Relaxed structures: amorphous SiO2/HfO2 with an oxide layer of 75% B and 25% Sc

Each slab has the added oxide between SiO2 below and HfO2 above. Learned potentials melted, quenched and relaxed it. DFT then relaxed only its middle, for up to 12 steps.

A slab (B6Hf24O108Sc2Si24), relaxed in r2SCAN:
164
Lattice="10.5 0 0 0 10.5 0 0 0 29" pbc="T T F"
O 4.016 4.548 5.48
O 1.372 5.433 5.599
O 9.2 5.596 5.551
O 5.059 8.904 5.56
O 6.581 5.103 5.686
O 3.246 7.139 5.659
O 7.426 7.683 5.725
O 5.934 2.507 5.843
O 7.062 10.428 5.798
O 8.515 2.015 5.947
O 2.529 9.743 5.938
O 0.161 3.307 6.119
Si 2.9 5.617 6.067
Si 7.759 6.128 6.134
O 0.315 0.647 6.249
Si 5.436 4.038 6.151
Si 3.629 8.592 6.231
Si 6.535 8.962 6.226
Si 0.003 4.905 6.273
Si 7.073 1.446 6.377
Si 9.963 1.967 6.649
Si 1.467 10.311 7.022
O 2.956 5.472 7.692
O 7.894 6.068 7.745
O 0.84 8.974 7.741
O 5.168 4.098 7.766
O 10.377 5.223 7.872
O 3.792 8.636 7.867
O 6.391 8.9 7.865
O 7.075 1.338 7.996
O 2.117 0.875 8.096
O 5.305 6.587 8.226
O 9.82 1.981 8.269
Si 4.356 5.309 8.491
O 4.625 1.343 8.575
Si 5.158 8.145 8.608
Si 9.157 5.873 8.724
Si 10.418 8.713 9.052
O 9.38 9.964 9.065
Si 6.103 1.586 9.245
O 9.641 7.326 9.209
Si 3.187 1.189 9.297
Si 9.758 0.974 9.528
O 6.548 3.013 9.893
O 8.666 4.845 9.886
O 4.072 5.276 10.07
O 5.026 8.24 10.206
O 0.906 8.813 10.318
O 3.033 10.413 10.299
O 6.109 0.492 10.432
O 0.652 0.931 10.366
O 3.079 2.455 10.359
O 8.694 1.44 10.614
Si 7.497 4.067 10.706
Si 1.538 10.184 10.894
O 6.444 5.154 11.228
Si 4.863 5.261 11.484
Si 4.654 8.217 11.786
Si 5.847 0.473 12.036
Si 3.423 2.592 11.971
O 8.127 3.398 12.051
O 3.107 8.363 12.117
Si 8.536 1.828 12.179
O 4.547 1.443 12.349
O 4.132 4.047 12.274
O 4.915 6.67 12.348
O 5.522 9.424 12.444
O 1.506 10.017 12.496
O 7.267 0.946 12.709
B 1.931 8.71 12.707
O 2.043 2.491 12.846
O 9.915 1.695 13.012
O 1.108 7.781 13.174
Si 0.672 2.453 13.774
O 9.845 6.505 14.054
B 0.482 7.193 14.219
O 5.932 2.78 14.299
O 0.148 3.845 14.352
O 7.194 4.806 14.57
B 6.993 3.468 14.771
O 4.682 7.972 14.843
B 5.198 1.822 14.986
Sc 5.927 6.482 14.956
O 5.462 0.499 15.085
Sc 9.291 5.055 15.137
O 2.738 10.321 15.053
O 1.022 1.588 15.158
O 1.077 7.321 15.45
O 7.945 2.83 15.552
O 7.544 7.269 15.561
B 1.859 0.602 15.665
O 4.188 2.374 15.747
Hf 4.369 9.486 15.908
O 5.333 6.247 17.006
O 1.669 0.536 17.056
O 9.608 6.283 17.089
O 2.874 6.024 17.229
O 6.188 9.004 17.231
O 9.742 3.719 17.333
Hf 1.06 7.52 17.338
Hf 8.031 7.799 17.319
O 2.785 8.69 17.339
O 6.144 3.796 17.375
O 9.803 8.835 17.354
Hf 7.915 2.617 17.515
Hf 4.565 2.462 17.644
O 2.57 3.18 17.697
B 4.145 6.319 17.658
O 9.323 1.194 17.845
Hf 0.73 2.25 17.787
O 4.205 0.501 17.96
O 6.465 1.416 18.268
Hf 9.613 5.133 18.801
O 7.724 6.337 18.773
Hf 2.587 10.051 18.822
Hf 2.521 4.824 18.925
Hf 6.115 5.119 18.886
O 0.918 6.13 18.903
Hf 5.98 10.058 18.868
Hf 9.818 10.103 18.941
O 4.282 6.177 19.053
O 0.952 0.929 19.3
O 7.912 3.784 19.307
O 0.934 8.831 19.325
O 7.916 9.213 19.274
O 0.756 3.671 19.392
O 4.422 3.659 19.382
O 4.335 9.067 19.501
O 2.625 4.881 21.027
O 6.127 4.882 21.026
O 9.625 4.881 21.026
O 2.624 10.133 21.039
O 6.127 10.132 21.036
O 9.623 10.132 21.041
O 2.625 2.352 21.226
O 6.123 2.353 21.227
O 9.624 2.353 21.227
O 2.625 7.607 21.231
O 6.124 7.605 21.23
O 9.625 7.606 21.231
Hf 0.875 3.467 21.508
Hf 4.374 3.466 21.51
Hf 7.873 3.468 21.509
Hf 0.875 8.72 21.523
Hf 4.375 8.719 21.521
Hf 7.875 8.72 21.522
Hf 2.624 0.883 22.621
Hf 6.124 0.881 22.62
Hf 9.623 0.885 22.622
Hf 2.624 6.128 22.613
Hf 6.124 6.128 22.613
Hf 9.624 6.127 22.613
O 0.875 2.029 23.038
O 4.373 2.026 23.041
O 7.872 2.029 23.039
O 0.874 4.832 22.983
O 4.376 4.832 22.983
O 7.877 4.833 22.983
O 0.875 7.273 23.042
O 4.373 7.272 23.043
O 7.872 7.273 23.042
O 0.875 10.087 22.998
O 4.379 10.085 22.995
O 7.872 10.086 22.997

A slab (B6Hf24O108Sc2Si24), relaxed in r2SCAN:
164
Lattice="10.5 0 0 0 10.5 0 0 0 29" pbc="T T F"
O 6.726 3.791 5.44
O 4.233 2.712 5.51
O 1.91 1.123 5.899
O 9.252 4.657 5.936
Si 5.255 3.833 6.125
O 4.84 5.424 6.104
O 0.233 6.815 6.253
O 0.331 9.541 6.275
Si 3.357 1.663 6.426
Si 7.985 3.82 6.468
O 4.16 0.255 6.654
O 8.543 8.26 6.728
O 8.288 2.269 6.786
Si 10.364 5.351 6.891
Si 10.164 8.204 6.888
Si 1.011 0.326 7.001
O 1.026 4.237 7.034
O 6.202 9.382 7.128
O 4.175 7.852 7.26
Si 4.406 6.244 7.469
Si 4.647 9.438 7.507
O 10.489 1.35 7.706
O 2.946 2.609 7.707
O 5.408 3.419 7.721
Si 7.622 9.087 7.781
O 7.623 4.59 7.858
O 3.037 5.492 7.86
Si 8.918 1.454 8.024
Si 2.288 4.052 8.035
O 8.337 10.475 8.118
O 1.908 10.267 8.225
O 9.9 5.67 8.423
O 10.433 8.205 8.502
Si 6.268 4.406 8.711
O 5.475 5.844 8.678
O 4.267 9.809 9.048
O 7.386 8.302 9.166
O 8.599 2.178 9.422
Si 10.288 6.881 9.429
O 1.828 3.949 9.591
Si 2.775 10.15 9.571
O 6.452 3.609 10.091
O 1.137 6.407 10.187
O 2.906 0.972 10.481
O 2.231 8.951 10.544
Si 7.785 2.852 10.635
O 9.266 7.286 10.619
Si 7.834 8.029 10.684
Si 1.581 4.974 10.814
O 4.523 7.984 11.313
O 8.527 4.024 11.417
O 6.9 6.983 11.478
O 7.793 9.46 11.481
O 7.479 1.627 11.655
O 2.915 5.091 11.705
O 0.472 4.504 11.871
Si 3.109 8.56 11.862
Si 2.941 0.992 12.115
Si 5.579 7.3 12.341
Si 7.637 0.241 12.445
O 1.448 1.266 12.611
Si 9.58 4.258 12.621
O 4 2.028 12.717
O 3.331 9.965 12.653
O 2.572 7.397 12.879
O 4.895 6.001 13.021
Si 3.264 5.893 13.066
O 9.015 0.128 13.402
O 6.438 0.302 13.525
O 9.636 2.963 13.546
O 9.125 5.546 13.49
O 5.878 8.348 13.506
Sc 0.179 1.454 13.949
Sc 5.305 1.91 14.123
B 9.086 9.665 14.434
O 2.839 5.233 14.471
O 10.356 9.163 14.583
B 8.958 6.177 14.665
Hf 6.074 9.412 15.106
O 6.908 2.611 15.208
O 10.012 6.875 15.225
B 0.279 7.974 15.156
O 8.05 9.349 15.207
O 7.746 6.18 15.29
O 1.426 2.891 15.438
O 4.817 0.498 15.617
O 4.84 3.529 15.658
O 1.557 7.958 15.672
O 5.814 7.49 15.9
O 10.009 1.181 16.032
B 6.029 2.973 16.123
B 6.766 6.513 16.135
Hf 2.974 4.251 16.178
Si 0.125 2.677 16.369
O 9.639 3.933 16.419
B 2.02 8.762 16.645
O 3.307 8.761 17.134
O 3.268 2.402 17.423
O 6.058 2.41 17.445
O 6.545 5.943 17.374
O 1.173 9.548 17.409
O 1.528 5.099 17.451
O 3.858 5.791 17.49
O 5.902 9.53 17.535
Hf 4.634 0.867 17.656
Hf 4.878 7.446 17.832
Hf 10.042 0.271 17.983
O 0.496 2.368 17.951
O 8.872 9.176 18.112
Hf 10.114 4.805 18.151
O 9.082 6.387 18.564
O 8.412 0.961 18.957
O 8.489 3.916 19.003
O 3.266 0.49 19.099
Hf 7.257 9.589 19.078
Hf 2.189 2.397 19.172
Hf 7.114 2.506 19.22
Hf 2.494 5.724 19.219
Hf 7.381 5.731 19.221
Hf 2.201 9.136 19.262
O 3.607 7.594 19.427
O 6.329 7.624 19.465
O 0.732 0.398 19.639
O 5.921 0.732 19.554
O 3.294 3.988 19.567
O 1.036 7.552 19.634
O 0.779 4.242 19.725
O 6.07 4.181 19.726
O 1.992 2.369 21.309
O 7.242 2.372 21.308
O 1.99 5.86 21.31
O 7.241 5.862 21.31
O 1.988 9.361 21.306
O 7.238 9.365 21.305
O 4.715 2.362 21.509
O 9.963 2.364 21.503
O 4.712 5.86 21.51
O 9.963 5.862 21.506
O 4.71 9.358 21.503
O 9.961 9.364 21.497
Hf 0.576 0.613 21.789
Hf 5.824 0.61 21.79
Hf 0.579 4.113 21.793
Hf 5.829 4.112 21.797
Hf 0.575 7.612 21.789
Hf 5.824 7.61 21.793
Hf 3.24 2.359 22.896
Hf 8.49 2.361 22.893
Hf 3.239 5.857 22.898
Hf 8.49 5.862 22.895
Hf 3.237 9.356 22.893
Hf 8.489 9.362 22.889
O 1.942 0.614 23.263
O 4.383 0.604 23.316
O 7.193 0.616 23.262
O 9.634 0.61 23.314
O 1.945 4.112 23.271
O 4.388 4.108 23.322
O 7.196 4.115 23.272
O 9.638 4.111 23.316
O 1.942 7.609 23.265
O 4.383 7.609 23.32
O 7.194 7.617 23.264
O 9.635 7.615 23.315

A slab (B6Hf24O108Sc2Si24), relaxed in r2SCAN:
164
Lattice="10.5 0 0 0 10.5 0 0 0 29" pbc="T T F"
O 2.177 1.953 5.133
O 4.917 3.121 5.395
O 10.025 1.533 5.551
O 7.594 2.522 5.647
O 1.139 9.95 5.653
O 7.888 10.375 5.78
Si 1.027 1.058 5.912
Si 3.613 2.255 5.906
O 4.228 0.771 6.08
Si 8.544 1.323 6.196
Si 6.32 3.353 6.232
O 6.665 4.953 6.24
O 7.317 7.693 6.177
O 0.892 7.412 6.392
O 9.104 5.886 6.513
O 3.289 8.769 6.531
O 0.946 4.78 6.734
Si 1.653 8.799 6.7
Si 7.544 6.204 6.82
Si 7.343 9.203 6.78
Si 0.102 6.146 7.042
Si 4.272 9.977 7.05
O 3.107 3.1 7.206
O 5.803 9.532 7.172
O 1.308 1.248 7.517
O 6.145 2.661 7.711
Si 2.081 4.221 7.742
O 8.712 1.345 7.84
O 3.034 5.487 8.097
O 8.376 9.32 8.06
O 1.35 9.315 8.242
O 3.615 0.023 8.435
O 7.179 6.339 8.399
Si 2.012 0.276 8.628
O 10.498 6.438 8.621
Si 8.544 0.18 8.964
O 5.257 4.465 9.117
O 1.527 3.789 9.228
Si 5.986 3.05 9.268
Si 4.08 5.518 9.306
O 4.744 6.978 9.256
Si 6.314 6.94 9.66
O 7.277 0.392 9.928
O 7.451 3.077 9.905
O 9.821 10.446 9.875
O 1.669 0.85 10.102
O 9.134 4.917 10.068
Si 10.139 6.155 10.143
O 6.548 8.435 10.227
O 5.089 2.126 10.258
O 9.938 2.386 10.624
Si 8.773 3.499 10.701
Si 1.859 4.423 10.693
O 3.339 5.106 10.699
Si 0.19 0.931 10.831
O 9.568 7.478 10.851
O 0.886 5.66 11.038
O 6.373 5.953 10.96
Si 6.852 9.796 11.036
O 5.668 0.057 11.849
Si 5.196 1.639 11.808
O 1.743 3.329 11.878
O 8.127 9.364 11.992
Si 8.88 7.891 12.246
O 0.195 0.381 12.324
O 8.433 3.792 12.254
B 6.653 6.137 12.287
O 3.761 1.841 12.521
O 7.75 6.834 12.611
O 6.169 2.597 12.681
O 3.284 8.204 12.993
Si 2.744 2.963 13.087
O 8.33 1.344 13.334
Si 7.677 2.774 13.26
O 5.833 5.698 13.298
O 9.818 8.152 13.541
O 3.339 4.394 13.665
B 2.805 9.115 13.733
Hf 9.373 10.261 13.803
Sc 3.975 6.399 13.876
O 2.212 2.429 14.531
O 2.355 10.025 14.492
O 7.816 3.495 14.724
O 7.724 9.469 14.718
B 6.442 9.469 15.03
O 8.065 6.263 15.09
O 1.415 6.787 15.064
O 5.656 8.284 15.075
O 5.744 0.122 15.342
O 10.295 0.413 15.375
Hf 6.58 5.071 15.386
O 4.623 5.586 15.585
O 3.478 7.763 15.575
O 5.447 3.235 15.669
Hf 3.502 3.806 15.729
Hf 9.82 6.793 15.657
Hf 1.572 0.915 15.944
B 2.187 7.364 16.02
B 4.698 8.211 16.073
Sc 9.03 3.044 16.404
O 10.029 4.963 16.53
Hf 5.763 1.522 16.655
O 3.505 1.921 16.748
O 0.498 2.485 16.704
O 2.358 4.716 16.988
O 7.749 1.561 17.066
O 9.292 7.937 17.081
O 7.273 4.713 17.324
O 1.799 7.647 17.262
O 4.948 8.559 17.328
O 1.995 10.448 17.71
Hf 0.773 4.088 17.916
O 5.22 0.648 18.357
B 6.788 4.305 18.52
O 9.267 3.102 18.605
O 5.743 3.431 18.641
Hf 3.29 1.205 18.701
Hf 8.458 1.067 18.909
O 2.061 2.875 18.938
O 9.874 10.269 18.915
Hf 8.942 8.455 18.959
Hf 2.1 8.564 18.993
O 7.318 9.899 19.099
Hf 5.392 9.071 19.186
O 7.245 7.333 19.406
O 3.718 7.378 19.398
O 0.293 7.52 19.449
O 3.555 9.92 19.683
O 7.27 4.692 19.858
O 0.373 4.816 19.981
O 3.773 4.73 20.323
O 7.527 2.143 20.455
O 3.889 2.21 20.497
O 0.191 2.367 20.63
Hf 9.132 3.697 20.675
Hf 5.436 3.758 20.703
Hf 2.05 3.747 20.786
O 2.019 8.183 21.096
O 5.521 8.182 21.091
O 9.033 8.179 21.095
Hf 0.291 6.646 21.295
Hf 3.791 6.649 21.293
Hf 7.296 6.647 21.293
O 9.024 0.25 21.776
O 2.024 0.254 21.773
O 5.529 0.255 21.761
O 2.04 5.66 21.792
O 5.541 5.663 21.79
O 9.04 5.656 21.8
Hf 0.27 1.352 22.32
Hf 3.771 1.355 22.31
Hf 7.272 1.354 22.322
O 2.03 2.69 22.475
O 5.528 2.69 22.477
O 9.031 2.686 22.493
Hf 2.027 9.086 22.902
Hf 5.528 9.091 22.897
Hf 9.03 9.082 22.903
O 0.281 7.831 23.04
O 3.78 7.835 23.034
O 7.281 7.837 23.031
O 0.276 10.272 23.622
O 3.783 10.277 23.613
O 7.27 10.275 23.622

A slab (B6Hf24O108Sc2Si24), relaxed in r2SCAN:
164
Lattice="10.5 0 0 0 10.5 0 0 0 29" pbc="T T F"
O 4.544 0.043 5.536
O 7.251 0.693 5.452
O 0.292 7.362 5.483
O 1.915 9.595 5.607
O 9.718 9.804 5.568
O 3.735 7.748 5.677
O 5.562 2.706 5.926
O 0.119 4.393 5.9
Si 5.759 1.071 6.089
Si 0.486 8.895 6.052
Si 3.477 9.357 6.058
Si 8.717 0.44 6.184
O 9.642 1.796 6.182
O 4.323 5.068 6.182
Si 0.344 5.976 6.379
Si 3.5 6.407 6.639
Si 5.507 4.121 6.798
Si 10.071 3.192 6.894
O 6.832 5.11 6.929
O 1.92 6.02 6.857
O 9.479 6.137 7.309
O 5.866 0.78 7.685
O 8.721 3.647 7.659
O 0.529 8.757 7.686
O 3.595 9.379 7.686
O 8.28 10.356 7.655
Si 8.234 5.179 7.796
O 0.654 3.058 8.111
O 4.152 6.838 8.066
O 6.113 8.684 8.072
O 5.189 3.599 8.306
Si 6.819 10.139 8.338
Si 4.563 8.34 8.49
O 0.574 0.648 8.682
Si 0.458 9.596 9.058
Si 5.652 2.462 9.295
Si 0.529 2.116 9.425
O 8.069 5.105 9.395
O 4.383 1.756 9.817
O 9.591 9.003 9.754
O 6.818 10.485 9.942
O 7.045 2.727 9.955
O 4.394 8.59 10.033
O 9.654 2.71 10.116
O 1.637 9.232 10.089
Si 8.356 3.717 10.283
O 1.805 2.075 10.394
Si 3.256 1.713 11.044
Si 9.261 8.352 11.232
O 8.415 6.992 11.296
O 3.564 0.219 11.526
Si 4.185 9.212 11.522
Si 6.93 10.257 11.645
O 8.296 4.325 11.742
Si 1.507 8.966 11.715
O 0.203 8.002 11.899
O 8.383 9.573 11.888
O 3.624 2.885 12.024
O 2.952 8.358 12.149
O 5.702 9.281 12.064
Si 8.09 5.825 12.413
O 6.814 1.107 12.513
O 1.1 10.303 12.491
O 6.553 5.989 12.816
Si 3.832 3.27 13.629
O 4.332 4.801 13.583
O 9.173 5.84 13.58
O 9.492 1.695 13.815
Si 5.439 5.89 14.048
Hf 10.321 10.457 13.999
Si 6.518 1.678 14.086
O 5.039 2.296 14.084
O 4.747 7.347 14.152
O 7.56 2.977 14.343
O 2.447 3.015 14.368
O 9.205 8.959 14.425
B 8.944 2.731 14.484
O 0.792 5.493 14.719
B 10.037 5.92 14.692
O 3.915 9.327 15.11
B 4.009 7.948 15.162
O 6.771 0.645 15.251
O 9.593 3.564 15.315
O 6.22 5.471 15.366
O 9.346 6.398 15.822
O 0.54 10.235 15.787
Hf 1.367 3.863 15.854
Sc 7.903 4.725 15.889
O 3.389 7.275 16.139
B 3.796 10.006 16.311
Hf 9.488 8.584 16.363
O 2.825 0.442 16.458
B 1.473 0.542 16.762
O 0.861 1.926 16.801
O 2.948 4.532 16.766
Sc 6.554 0.766 17.293
O 4.749 9.727 17.301
O 0.492 7.812 17.483
O 8.612 10.078 17.485
O 5.089 1.917 17.64
O 0.561 4.833 17.595
O 8.229 7.664 17.698
O 8.049 2.132 17.779
O 8.173 4.869 17.774
Hf 3.162 6.197 17.811
O 1.077 10.476 18.054
Hf 9.83 1.234 18.164
Hf 9.675 6.228 18.208
O 5.029 6.368 18.297
O 2.834 8.102 19.007
B 6.035 6.47 19.202
Hf 4.604 9.111 19.248
O 2.691 2.763 19.321
Hf 0.982 8.9 19.28
Hf 8.105 8.977 19.323
Hf 7.942 3.604 19.384
Hf 1.181 3.942 19.384
Hf 4.49 2.042 19.456
O 9.946 2.677 19.468
O 6.418 10.329 19.451
O 2.506 5.47 19.646
O 6.328 7.783 19.598
O 9.818 7.81 19.694
O 3.464 0.188 19.77
O 6.638 5.405 19.788
O 9.756 10.398 19.779
O 6.362 2.656 19.916
O 9.846 5.174 19.87
O 1.156 4.032 21.445
O 4.656 4.03 21.443
O 8.153 4.033 21.446
O 1.158 9.283 21.442
O 4.655 9.279 21.443
O 8.153 9.282 21.44
O 1.156 1.309 21.637
O 4.655 1.306 21.638
O 8.155 1.308 21.637
O 1.155 6.557 21.636
O 4.655 6.555 21.637
O 8.155 6.557 21.637
Hf 2.905 0.192 21.929
Hf 6.405 0.192 21.928
Hf 9.905 0.195 21.924
Hf 2.904 5.441 21.926
Hf 6.404 5.441 21.928
Hf 9.904 5.443 21.929
Hf 1.157 2.778 23.029
Hf 4.656 2.776 23.026
Hf 8.155 2.777 23.028
Hf 1.156 8.028 23.024
Hf 4.655 8.025 23.027
Hf 8.155 8.028 23.024
O 2.906 4.069 23.399
O 6.403 4.068 23.401
O 9.905 4.071 23.401
O 2.904 9.318 23.4
O 6.406 9.319 23.399
O 9.904 9.321 23.394
O 2.905 1.628 23.455
O 6.406 1.627 23.454
O 9.905 1.629 23.453
O 2.904 6.877 23.451
O 6.405 6.878 23.453
O 9.905 6.88 23.452

A slab (B6Hf24O108Sc2Si24), relaxed in r2SCAN:
164
Lattice="10.5 0 0 0 10.5 0 0 0 29" pbc="T T F"
O 6.674 5.241 5.431
O 9.338 4.465 5.571
O 5.724 2.921 5.675
O 8.583 6.984 5.66
O 5.652 0.36 5.804
O 0.932 2.723 5.947
O 3.814 4.537 5.886
O 0.122 8.522 5.902
O 7.84 9.416 5.898
O 1.144 0.239 6.145
Si 5.435 4.437 6.129
Si 8.158 5.497 6.06
O 5.369 8.294 6.051
O 3.397 1.702 6.238
O 3.029 6.829 6.267
Si 9.041 8.372 6.316
Si 5.002 1.686 6.421
Si 0.051 3.935 6.525
Si 6.322 9.556 6.464
Si 1.845 1.586 6.647
O 1.177 5.092 6.747
Si 1.333 9.261 6.749
Si 2.759 5.348 6.848
O 2.973 9.179 6.792
Si 4.019 7.942 6.882
O 5.596 4.886 7.691
O 8.157 5.403 7.688
O 9.838 3.473 7.92
O 8.956 8.503 7.938
O 5.412 1.902 7.966
O 6.14 9.698 8.082
O 1.737 1.59 8.267
O 4.577 7.365 8.319
O 0.969 8.95 8.306
O 3.217 5.222 8.431
Si 8.679 4.283 8.738
Si 4.744 5.787 8.744
O 9.903 0.354 9
Si 9.995 9.21 8.951
Si 6.501 2 9.202
O 7.448 3.324 9.196
O 7.387 0.632 9.494
Si 0.816 1.097 9.518
Si 6.632 9.642 9.654
O 8.642 5.473 10.029
O 7.295 8.143 10.075
O 5.193 5.43 10.206
O 9.986 8.336 10.255
O 0.626 2.368 10.509
O 1.558 10.488 10.471
O 5.655 2.163 10.57
Si 7.931 6.75 10.819
O 5.634 10.037 10.911
Si 5.853 0.996 11.714
O 1.354 7.142 11.721
Si 10.442 7.919 11.741
Si 5.185 5.737 11.796
O 6.757 6.259 11.905
Si 1.214 2.625 12.024
O 4.033 6.848 12.034
O 2.717 3.258 12.056
O 9.009 7.159 12.053
Si 1.527 10.203 12.083
O 2.797 9.235 12.398
O 7.211 1.003 12.533
O 0.196 9.325 12.518
Si 2.704 7.609 12.568
O 4.645 1.546 12.737
O 0.205 3.665 12.721
O 4.952 4.383 12.664
O 1.375 1.158 12.773
Si 4.003 3.081 12.999
Sc 7.8 6.842 14.013
O 2.443 7.229 14.097
O 8.287 5 14.236
O 0.252 6.215 14.186
O 6.031 7.636 14.155
Sc 7.783 0.673 14.351
Hf 10.051 4.291 14.425
B 6.53 8.873 14.351
O 7.925 9.011 14.387
O 3.735 2.778 14.52
O 5.876 10.07 14.469
O 9.336 2.134 14.682
B 1.514 6.395 14.665
Hf 4.612 1.018 15.116
O 3.196 10.23 15.508
O 6.652 1.832 15.571
O 1.929 5.666 15.73
B 10.061 2.141 15.854
O 0.55 3.095 15.957
O 7.571 6.547 16.418
B 7.65 5.197 16.755
O 9.488 1.459 16.924
O 6.553 4.417 16.93
O 8.854 4.496 16.97
B 8.024 7.737 17.049
O 9.326 7.996 17.03
O 4.259 1.473 17.098
O 1.453 8.088 17.208
Hf 7.56 2.524 17.322
O 3.643 4.535 17.335
O 4.029 7.975 17.256
O 1.599 1.001 17.399
Hf 2.66 6.427 17.426
Hf 2.591 9.707 17.35
Hf 2.562 2.786 17.515
O 7.097 8.589 17.593
O 7.056 0.595 17.821
B 7.406 9.851 18.507
O 0.986 6.019 18.551
Hf 10.485 1.078 18.739
O 0.956 3.029 18.74
Hf 5.144 4.59 18.723
Hf 10.42 7.945 18.674
Hf 5.203 0.974 18.849
O 6.2 2.8 18.816
Hf 10.038 4.592 18.771
Hf 5.302 7.915 18.812
O 6.246 6.209 18.878
O 0.821 9.757 18.955
O 8.902 2.76 19.114
O 8.725 9.836 19.091
O 3.72 9.926 19.064
O 3.647 2.685 19.218
O 3.729 6.304 19.225
O 9.05 6.311 19.243
O 6.265 9.699 19.404
O 4.816 1.025 20.841
O 10.067 1.034 20.845
O 4.81 4.528 20.836
O 10.061 4.542 20.842
O 4.817 8.024 20.844
O 10.069 8.048 20.853
O 2.286 1.032 21.037
O 7.536 1.032 21.041
O 2.281 4.531 21.029
O 7.533 4.538 21.035
O 2.287 8.034 21.04
O 7.539 8.037 21.048
Hf 3.397 2.782 21.318
Hf 8.646 2.787 21.322
Hf 3.401 6.281 21.319
Hf 8.651 6.287 21.332
Hf 3.402 9.782 21.324
Hf 8.655 9.787 21.336
Hf 0.813 1.035 22.43
Hf 6.062 1.03 22.429
Hf 0.813 4.535 22.425
Hf 6.059 4.531 22.424
Hf 0.819 8.037 22.435
Hf 6.064 8.029 22.432
O 1.956 2.786 22.847
O 4.761 2.782 22.794
O 7.204 2.783 22.847
O 10.012 2.794 22.796
O 1.963 6.281 22.846
O 4.766 6.274 22.797
O 10.02 6.291 22.805
O 4.767 9.778 22.802
O 10.018 9.794 22.816
O 7.208 6.279 22.856
O 1.962 9.787 22.853
O 7.208 9.783 22.858

A slab (B6Hf24O108Sc2Si24), relaxed in r2SCAN:
164
Lattice="10.5 0 0 0 10.5 0 0 0 29" pbc="T T F"
O 9.456 5.36 5.437
O 4.896 7.964 5.433
O 6.75 5.894 5.459
O 4.37 0.25 5.733
O 0.571 7.324 5.733
O 1.628 4.806 5.819
O 2.514 9.02 5.835
O 4.18 5.397 5.891
Si 5.356 6.507 6.052
O 6.089 2.103 6.2
O 3.513 2.834 6.178
Si 0.357 5.767 6.172
Si 4.083 9.208 6.157
O 0.042 10.028 6.187
Si 8.049 5.33 6.264
Si 1.043 8.726 6.394
Si 3.06 4.377 6.492
Si 4.574 1.642 6.551
O 7.927 3.803 6.772
O 8.487 1.21 6.969
Si 7.349 2.369 7.181
Si 9.803 0.37 7.391
O 8.207 6.273 7.584
O 5.62 6.753 7.635
O 4.476 9.098 7.738
O 0.142 5.611 7.793
O 1.114 8.47 7.986
O 0.369 1.413 8.096
O 2.906 4.525 8.115
O 4.504 1.344 8.156
O 9.441 9.755 8.52
Si 4.758 7.742 8.572
O 6.78 2.412 8.717
Si 9.351 6.058 8.698
O 3.315 7.041 8.738
Si 0.017 8.71 9.144
Si 5.452 1.802 9.399
Si 2.953 5.593 9.355
O 9.685 7.385 9.526
Si 0.313 1.82 9.661
O 8.741 4.955 9.695
O 0.237 3.395 10.038
O 5.45 7.834 10.024
O 9.406 1.194 10.191
O 1.62 5.776 10.255
O 5.783 0.552 10.356
O 4.909 2.925 10.407
O 4.065 5.264 10.487
O 0.772 9.155 10.484
O 1.51 1.246 10.594
Si 9.555 4.195 10.847
O 3.341 8.756 11.14
Si 4.907 4.219 11.37
Si 4.824 8.204 11.476
Si 8.964 1.534 11.705
O 8.658 3.137 11.682
Si 1.819 8.829 11.668
O 6.337 4.956 11.757
O 10.162 5.316 11.844
Si 1.191 5.849 11.827
Si 6.198 0.285 11.9
O 7.764 0.593 12.146
O 5.877 9.233 12.11
Si 1.306 1.115 12.219
O 1.389 7.394 12.329
O 10.244 1.252 12.652
O 4.613 7.112 12.677
O 1.795 10.128 12.653
O 1.995 4.806 12.775
O 2.056 2.375 12.872
O 4.43 3.803 12.867
O 5.45 1.111 13.048
B 6.6 4.887 13.092
B 1.867 3.595 13.467
O 6.97 3.736 13.745
O 6.469 5.936 14.013
Si 5.259 7.061 14.173
Hf 5.27 2.639 14.275
O 5.802 8.463 14.695
O 1.679 3.67 14.799
O 9.268 5.279 14.757
O 1.319 6.521 15.139
B 0.61 7.67 15.12
O 9.747 7.654 15.059
O 4.205 6.487 15.308
B 9.075 6.486 15.319
O 1.27 8.873 15.29
O 4.214 1.165 15.408
Sc 7.709 4.477 15.592
O 4.196 3.741 15.746
Hf 2.63 5.191 15.659
Sc 5.207 9.936 15.797
O 6.615 2.606 15.987
O 8.053 6.503 16.297
O 3.467 8.984 16.285
B 2.062 9.067 16.368
Hf 4.001 2.245 17.068
O 8.53 3.876 17.415
O 5.887 8.694 17.41
O 2.525 6.207 17.526
O 5.516 0.733 17.571
O 2.337 3.713 17.596
Hf 4.162 7.438 17.567
O 1.571 9.244 17.616
O 8.698 0.862 17.658
O 5.705 6.148 17.829
Hf 7.233 2.115 17.89
O 2.079 1.49 17.962
Hf 7.513 7.481 18.026
O 9.217 8.445 18.075
B 1.509 2.712 18.165
O 5.175 3.212 18.364
O 0.559 3.264 18.98
O 3.825 8.687 19.106
Hf 8.96 10.069 19.129
Hf 9.146 4.402 19.228
Hf 2.019 5.095 19.154
Hf 5.572 9.945 19.212
Hf 2.178 10.228 19.209
Hf 5.81 4.778 19.29
O 7.664 5.944 19.502
O 7.444 3.401 19.598
O 0.263 5.838 19.638
O 7.201 8.767 19.575
O 0.318 0.326 19.733
O 3.882 0.708 19.735
O 7.188 0.775 19.692
O 3.89 5.689 19.723
O 2.1 4.728 21.351
O 5.607 4.729 21.353
O 9.101 4.725 21.355
O 2.1 9.978 21.351
O 5.61 9.978 21.352
O 9.101 9.976 21.355
O 2.1 2.001 21.544
O 5.603 2.003 21.545
O 2.102 7.252 21.543
O 5.604 7.253 21.547
O 9.103 7.251 21.549
O 9.1 2.001 21.551
Hf 0.35 0.886 21.837
Hf 3.852 0.889 21.834
Hf 7.351 0.885 21.84
Hf 0.351 6.137 21.836
Hf 3.853 6.138 21.835
Hf 7.353 6.136 21.838
Hf 2.101 3.472 22.933
Hf 5.602 3.472 22.935
Hf 9.101 3.472 22.938
Hf 2.104 8.722 22.933
Hf 5.606 8.722 22.935
Hf 9.104 8.721 22.938
O 0.35 4.764 23.309
O 3.851 4.765 23.305
O 7.351 4.762 23.312
O 0.352 10.014 23.31
O 3.853 10.015 23.303
O 7.352 10.012 23.314
O 0.352 2.324 23.362
O 3.85 2.325 23.359
O 7.349 2.322 23.365
O 0.355 7.574 23.361
O 3.853 7.575 23.36
O 7.354 7.571 23.364
